Relaxed point defects in Cd5TeSe4 (P3m1)

Each is one defect in a periodic cell, named by the atoms that it adds and removes. Nearby atoms may have rearranged, and its site needn't be the most stable one. Unless it was free, the lattice is the bulk crystal's, which may come from another functional.

Ge in place of one Cd atom (Cd39GeSe32Te8, charge +2), relaxed in r2SCAN+rVV10:
80
Lattice="8.7477 0 0 4.3739 7.5757 0 0 0 35.7115" pbc="T T T"
Cd 4.404 0.029 0.042
Cd 0.034 0.029 0.087
Cd 2.227 3.823 0.085
Cd 6.591 3.821 0.081
Se 4.396 2.535 0.842
Se 8.768 2.546 0.841
Se 6.587 6.335 0.846
Se 10.947 6.339 0.843
Cd 4.334 2.488 3.518
Cd 8.708 2.491 3.518
Cd 6.523 6.279 3.522
Cd 10.892 6.28 3.519
Se 6.535 3.766 4.311
Se 10.912 3.767 4.31
Se 8.723 7.554 4.316
Se 13.097 7.554 4.31
Cd 0.044 0.036 6.964
Cd 4.419 0.038 6.966
Cd 2.232 3.825 6.963
Cd 6.605 3.825 6.964
Se 4.402 2.549 7.789
Se 8.777 2.549 7.783
Se 6.59 6.337 7.786
Se 10.963 6.337 7.788
Cd 4.326 2.481 10.423
Cd 8.702 2.486 10.418
Cd 6.52 6.276 10.421
Cd 10.883 6.275 10.422
Se 6.531 3.763 11.26
Se 10.906 3.763 11.266
Se 13.092 7.549 11.259
Se 8.719 7.551 11.288
Cd 0.054 0.035 13.87
Cd 4.429 0.045 13.908
Cd 2.243 3.834 13.878
Cd 6.607 3.836 13.872
Se 8.779 2.552 14.733
Se 4.41 2.564 14.77
Se 6.589 6.338 14.766
Se 10.979 6.338 14.77
Cd 8.687 2.475 17.317
Cd 4.321 2.494 17.368
Cd 6.484 6.254 17.362
Cd 10.898 6.258 17.368
Se 8.708 7.54 18.186
Se 6.547 3.745 18.289
Se 10.877 3.743 18.27
Se 13.087 7.57 18.294
Cd 4.415 0.031 20.755
Cd 2.265 3.841 20.848
Cd 6.578 3.854 20.871
Cd 4.433 7.569 20.876
Se 4.401 2.523 21.7
Se 10.943 6.342 21.705
Se 6.616 6.347 21.757
Se 8.765 2.536 21.979
Cd 4.335 2.329 24.264
Cd 6.545 6.279 24.341
Cd 10.779 6.34 24.273
Ge 8.756 2.523 24.396
Te 8.688 0.107 25.433
Te 6.622 3.658 25.441
Te 10.87 3.731 25.432
Te 8.691 7.52 25.605
Cd 0.052 0.078 28.401
Cd 2.204 3.806 28.392
Cd 6.649 3.807 28.407
Cd 4.434 0.043 28.462
Se 4.413 2.581 29.099
Se 6.579 6.329 29.096
Se 11 6.324 29.1
Se 8.79 2.552 29.206
Cd 4.322 2.505 31.803
Cd 6.527 6.277 31.791
Cd 10.911 6.264 31.802
Cd 8.691 2.475 31.916
Te 6.511 3.783 32.916
Te 10.91 3.768 32.921
Te 4.36 7.519 32.923
Te 8.734 7.557 32.864

Ge in place of one Cd atom (Cd39GeSe32Te8), relaxed in r2SCAN+rVV10:
80
Lattice="8.7477 0 0 4.3739 7.5757 0 0 0 35.7115" pbc="T T T"
Cd 0.042 0.043 0.013
Cd 4.415 0.021 0.009
Se 4.395 2.542 0.825
Se 8.768 2.556 0.849
Se 6.579 6.334 0.856
Se 10.967 6.332 0.85
Cd 4.346 2.494 3.472
Cd 8.717 2.501 3.494
Cd 6.527 6.283 3.502
Cd 10.908 6.282 3.497
Se 2.179 3.77 4.323
Se 6.543 3.771 4.327
Se 8.734 7.562 4.321
Se 13.106 7.566 4.331
Cd 0.033 0.027 6.975
Cd 4.409 0.024 6.965
Cd 2.222 3.812 6.967
Cd 6.593 3.812 6.972
Se 4.391 2.534 7.801
Se 8.766 2.539 7.805
Se 6.579 6.324 7.803
Se 10.952 6.323 7.803
Cd 4.337 2.489 10.443
Cd 8.712 2.487 10.449
Cd 6.524 6.277 10.447
Cd 10.898 6.276 10.447
Se 6.54 3.764 11.276
Se 10.914 3.763 11.278
Se 8.727 7.554 11.273
Se 13.1 7.552 11.281
Cd 0.023 0.003 13.926
Cd 4.398 0.004 13.915
Cd 2.206 3.78 13.92
Cd 6.587 3.783 13.917
Se 6.571 6.295 14.741
Se 10.936 6.294 14.741
Se 4.38 2.51 14.758
Se 8.752 2.51 14.766
Cd 4.306 2.419 17.4
Cd 8.679 2.434 17.416
Cd 6.511 6.201 17.379
Cd 10.856 6.205 17.379
Se 2.141 3.703 18.239
Se 6.503 3.703 18.245
Se 4.327 7.471 18.172
Se 8.699 7.483 18.246
Cd 4.358 7.398 20.802
Cd 2.131 3.645 20.886
Cd 6.591 3.702 20.895
Cd 8.734 7.476 20.893
Se 8.706 2.311 21.669
Se 4.353 2.42 21.708
Se 10.905 6.171 21.728
Se 6.531 6.207 21.77
Cd 4.302 2.223 24.321
Ge 8.805 3.154 24.269
Cd 11.146 6.419 24.339
Cd 6.377 6.313 24.429
Te 8.781 0.579 25.321
Te 6.379 3.745 25.514
Te 8.784 7.325 25.51
Te 2.5 3.907 25.581
Cd 8.782 0.21 28.168
Cd 4.418 0.059 28.314
Cd 6.552 3.89 28.321
Cd 2.337 3.897 28.38
Se 8.793 2.691 29.111
Se 6.522 6.43 29.082
Se 11.027 6.439 29.121
Se 4.436 2.527 29.242
Cd 8.732 2.59 31.738
Cd 6.476 6.31 31.72
Cd 10.983 6.353 31.75
Cd 4.343 2.43 31.877
Te 8.756 0.089 32.911
Te 6.534 3.807 32.894
Te 10.941 3.833 32.892
Te 8.734 7.47 32.911
Cd 2.22 3.826 35.701
Cd 6.601 3.83 35.703

Ge in place of one Cd atom (Cd39GeSe32Te8, charge +1, atomic moments summing to 0.6 μB), relaxed in r2SCAN+rVV10:
80
Lattice="8.7477 0 0 4.3739 7.5757 0 0 0 35.7115" pbc="T T T"
Cd 0.035 0.041 0.044
Cd 4.406 0.032 0.021
Cd 2.222 3.828 0.042
Cd 6.593 3.828 0.03
Se 4.394 2.543 0.835
Se 8.765 2.556 0.843
Se 6.58 6.338 0.843
Se 10.954 6.342 0.842
Cd 4.347 2.498 3.497
Cd 8.72 2.505 3.505
Cd 6.533 6.288 3.505
Cd 10.908 6.291 3.504
Se 6.545 3.776 4.317
Se 10.925 3.777 4.314
Se 8.735 7.564 4.316
Se 13.11 7.567 4.316
Cd 0.033 0.022 6.965
Cd 4.407 0.022 6.964
Cd 2.221 3.81 6.963
Cd 6.592 3.81 6.966
Se 4.39 2.532 7.795
Se 8.765 2.535 7.791
Se 6.578 6.322 7.794
Se 10.952 6.321 7.794
Cd 4.334 2.479 10.431
Cd 8.711 2.484 10.426
Cd 6.525 6.273 10.43
Cd 10.894 6.271 10.429
Se 6.538 3.758 11.262
Se 10.913 3.759 11.271
Se 8.727 7.546 11.281
Se 13.099 7.548 11.265
Cd 2.219 3.784 13.893
Cd 6.588 3.783 13.884
Cd 4.404 7.57 13.887
Cd 8.781 7.571 13.907
Se 8.758 2.507 14.742
Se 6.57 6.291 14.746
Se 4.388 2.51 14.757
Se 10.953 6.292 14.758
Cd 4.311 2.442 17.372
Cd 8.681 2.444 17.351
Cd 6.486 6.213 17.358
Cd 10.887 6.218 17.374
Se 10.883 3.708 18.25
Se 8.7 7.493 18.199
Se 13.085 7.518 18.247
Se 6.522 3.712 18.261
Cd 8.745 7.537 20.798
Cd 2.198 3.752 20.859
Cd 6.564 3.782 20.869
Cd 4.408 7.518 20.852
Se 4.368 2.464 21.69
Se 10.924 6.275 21.68
Se 8.728 2.463 21.826
Se 6.566 6.274 21.767
Cd 4.315 2.283 24.275
Cd 10.915 6.376 24.266
Ge 8.796 2.7 24.379
Cd 6.456 6.246 24.381
Te 8.709 0.235 25.415
Te 6.515 3.658 25.468
Te 2.31 3.836 25.478
Te 8.71 7.429 25.539
Cd 8.796 0.148 28.33
Cd 4.432 0.097 28.367
Cd 2.266 3.887 28.36
Cd 6.615 3.882 28.354
Se 8.799 2.643 29.141
Se 6.573 6.403 29.1
Se 10.999 6.406 29.117
Se 4.424 2.6 29.153
Cd 4.337 2.509 31.83
Cd 8.731 2.576 31.813
Cd 6.528 6.324 31.776
Cd 10.969 6.346 31.785
Te 8.764 0.057 32.91
Te 6.534 3.818 32.899
Te 10.935 3.838 32.91
Te 8.753 7.557 32.887

Ge in place of one Cd atom (Cd39GeSe32Te8, charge +2), relaxed in HSE06:
80
Lattice="8.7477 0 0 4.3739 7.5757 0 0 0 35.7115" pbc="T T T"
Cd 4.408 0.032 0.034
Cd 0.037 0.028 0.079
Cd 2.229 3.824 0.07
Cd 6.593 3.823 0.074
Se 4.395 2.536 0.823
Se 8.77 2.546 0.822
Se 6.59 6.336 0.827
Se 10.949 6.337 0.824
Cd 4.334 2.488 3.511
Cd 8.708 2.491 3.511
Cd 6.523 6.279 3.515
Cd 10.892 6.28 3.512
Se 6.536 3.767 4.301
Se 10.912 3.768 4.3
Se 8.724 7.555 4.305
Se 13.097 7.555 4.3
Cd 0.045 0.037 6.96
Cd 4.42 0.038 6.962
Cd 2.233 3.826 6.959
Cd 6.605 3.826 6.961
Se 4.401 2.548 7.785
Se 8.776 2.549 7.78
Se 6.589 6.337 7.783
Se 10.962 6.336 7.785
Cd 4.325 2.48 10.417
Cd 8.701 2.486 10.412
Cd 6.518 6.276 10.415
Cd 10.882 6.274 10.416
Se 6.532 3.764 11.262
Se 10.906 3.764 11.269
Se 8.72 7.552 11.29
Se 13.093 7.551 11.261
Cd 0.056 0.038 13.867
Cd 4.431 0.046 13.904
Cd 2.246 3.836 13.875
Cd 6.61 3.838 13.868
Se 8.779 2.551 14.743
Se 4.409 2.563 14.775
Se 6.589 6.337 14.77
Se 10.978 6.337 14.775
Cd 8.684 2.472 17.319
Cd 4.317 2.489 17.363
Cd 6.483 6.252 17.358
Cd 10.891 6.257 17.364
Se 8.706 7.539 18.202
Se 6.546 3.746 18.3
Se 10.877 3.744 18.285
Se 13.088 7.568 18.302
Cd 4.418 0.034 20.761
Cd 2.289 3.856 20.85
Cd 6.565 3.866 20.873
Cd 4.435 7.555 20.877
Se 4.403 2.522 21.718
Se 10.943 6.345 21.722
Se 6.617 6.348 21.775
Se 8.761 2.532 22.016
Cd 4.327 2.317 24.27
Cd 10.766 6.335 24.278
Ge 8.747 2.516 24.403
Cd 6.559 6.284 24.351
Te 8.687 0.12 25.418
Te 6.636 3.647 25.424
Te 10.835 3.709 25.411
Te 8.699 7.523 25.615
Cd 0.054 0.078 28.434
Cd 2.198 3.804 28.425
Cd 6.649 3.809 28.439
Cd 4.436 0.044 28.483
Se 4.411 2.583 29.085
Se 6.581 6.33 29.093
Se 11 6.323 29.087
Se 8.786 2.55 29.205
Cd 4.328 2.511 31.818
Cd 6.536 6.283 31.811
Cd 10.917 6.267 31.818
Cd 8.688 2.474 31.937
Te 8.738 7.56 32.847
Te 6.508 3.785 32.905
Te 10.907 3.767 32.897
Te 4.359 7.515 32.911

Ge in place of one Cd atom (Cd39GeSe32Te8, charge +1, atomic moments summing to 0.6 μB), relaxed in HSE06:
80
Lattice="8.7477 0 0 4.3739 7.5757 0 0 0 35.7115" pbc="T T T"
Cd 0.04 0.045 0.037
Cd 4.411 0.037 0.016
Cd 2.227 3.833 0.033
Cd 6.598 3.833 0.026
Se 4.399 2.548 0.825
Se 8.771 2.56 0.834
Se 6.585 6.343 0.834
Se 10.96 6.346 0.833
Cd 4.341 2.493 3.493
Cd 8.714 2.5 3.502
Cd 6.527 6.284 3.501
Cd 10.902 6.286 3.5
Se 6.54 3.772 4.31
Se 10.92 3.773 4.307
Se 8.73 7.56 4.309
Se 13.104 7.562 4.31
Cd 0.039 0.027 6.96
Cd 4.413 0.026 6.959
Cd 2.227 3.815 6.958
Cd 6.598 3.815 6.962
Se 4.396 2.536 7.789
Se 8.771 2.539 7.785
Se 6.584 6.326 7.788
Se 10.957 6.325 7.788
Cd 4.329 2.474 10.426
Cd 8.706 2.478 10.422
Cd 6.519 6.267 10.425
Cd 10.889 6.266 10.425
Se 6.533 3.753 11.264
Se 10.908 3.754 11.271
Se 8.722 7.541 11.281
Se 13.094 7.542 11.266
Cd 0.035 0 13.89
Cd 4.413 0.001 13.91
Cd 2.225 3.79 13.896
Cd 6.593 3.788 13.887
Se 8.763 2.512 14.75
Se 4.392 2.515 14.767
Se 6.575 6.295 14.754
Se 10.958 6.297 14.767
Cd 4.307 2.437 17.381
Cd 8.677 2.44 17.356
Cd 6.485 6.212 17.365
Cd 10.88 6.216 17.381
Se 8.696 7.491 18.213
Se 6.519 3.709 18.268
Se 10.878 3.705 18.258
Se 13.08 7.514 18.257
Cd 8.752 7.542 20.808
Cd 2.205 3.759 20.865
Cd 6.568 3.787 20.875
Cd 4.41 7.524 20.86
Se 4.372 2.468 21.694
Se 10.929 6.279 21.686
Se 8.736 2.474 21.848
Se 6.57 6.279 21.765
Cd 4.315 2.279 24.277
Cd 10.904 6.368 24.273
Ge 8.789 2.696 24.391
Cd 6.458 6.246 24.383
Te 8.696 0.225 25.419
Te 6.504 3.654 25.467
Te 2.308 3.826 25.469
Te 8.71 7.433 25.549
Cd 8.8 0.148 28.337
Cd 4.435 0.094 28.378
Cd 2.27 3.889 28.366
Cd 6.618 3.881 28.363
Se 4.426 2.599 29.148
Se 8.804 2.643 29.137
Se 6.576 6.402 29.095
Se 11.004 6.407 29.113
Cd 4.337 2.508 31.833
Cd 8.726 2.571 31.819
Cd 6.525 6.321 31.778
Cd 10.96 6.344 31.789
Te 8.759 0.054 32.893
Te 6.534 3.816 32.885
Te 10.931 3.836 32.89
Te 8.748 7.556 32.871

Ge in place of one Cd atom (Cd39GeSe32Te8), relaxed in HSE06:
80
Lattice="8.7477 0 0 4.3739 7.5757 0 0 0 35.7115" pbc="T T T"
Cd 0.047 0.048 0.009
Cd 4.42 0.026 0.003
Se 4.401 2.546 0.82
Se 8.773 2.562 0.842
Se 6.584 6.339 0.849
Se 10.971 6.337 0.843
Cd 4.34 2.49 3.469
Cd 8.712 2.497 3.49
Cd 6.522 6.279 3.496
Cd 10.902 6.278 3.491
Se 6.538 3.767 4.32
Se 10.921 3.766 4.317
Se 8.729 7.558 4.315
Se 13.101 7.561 4.323
Cd 0.038 0.031 6.969
Cd 4.414 0.029 6.962
Cd 2.227 3.816 6.963
Cd 6.598 3.816 6.966
Se 4.396 2.539 7.798
Se 8.771 2.542 7.8
Se 6.584 6.328 7.799
Se 10.957 6.327 7.799
Cd 4.331 2.483 10.442
Cd 8.706 2.481 10.445
Cd 6.517 6.271 10.446
Cd 10.893 6.27 10.446
Se 6.534 3.757 11.277
Se 10.909 3.757 11.279
Se 8.721 7.547 11.273
Se 13.095 7.546 11.283
Cd 0.026 0.004 13.932
Cd 4.401 0.007 13.918
Cd 2.211 3.783 13.925
Cd 6.589 3.784 13.923
Se 6.575 6.297 14.746
Se 10.939 6.296 14.749
Se 4.383 2.511 14.767
Se 8.756 2.512 14.771
Cd 4.303 2.413 17.411
Cd 8.674 2.425 17.423
Cd 6.508 6.195 17.385
Cd 10.853 6.198 17.389
Se 2.135 3.694 18.243
Se 6.502 3.697 18.248
Se 4.324 7.463 18.184
Se 8.695 7.476 18.252
Cd 4.366 7.408 20.813
Cd 2.141 3.649 20.891
Cd 6.592 3.7 20.898
Cd 8.742 7.48 20.901
Se 8.715 2.328 21.682
Se 4.356 2.419 21.718
Se 10.915 6.175 21.73
Se 6.538 6.206 21.764
Cd 4.298 2.215 24.332
Ge 8.793 3.148 24.292
Cd 11.137 6.414 24.348
Cd 6.375 6.31 24.431
Te 8.759 0.569 25.335
Te 6.357 3.736 25.51
Te 8.791 7.328 25.519
Te 2.5 3.9 25.57
Cd 8.787 0.22 28.178
Cd 4.423 0.066 28.316
Cd 6.558 3.897 28.317
Cd 2.343 3.905 28.376
Se 8.799 2.702 29.111
Se 6.529 6.434 29.078
Se 11.03 6.445 29.115
Se 4.441 2.536 29.232
Cd 8.726 2.587 31.741
Cd 6.475 6.312 31.719
Cd 10.979 6.353 31.747
Cd 4.338 2.43 31.871
Te 8.752 0.085 32.898
Te 6.531 3.81 32.88
Te 10.935 3.834 32.878
Te 8.732 7.469 32.898
Cd 2.226 3.831 35.696
Cd 6.606 3.835 35.698
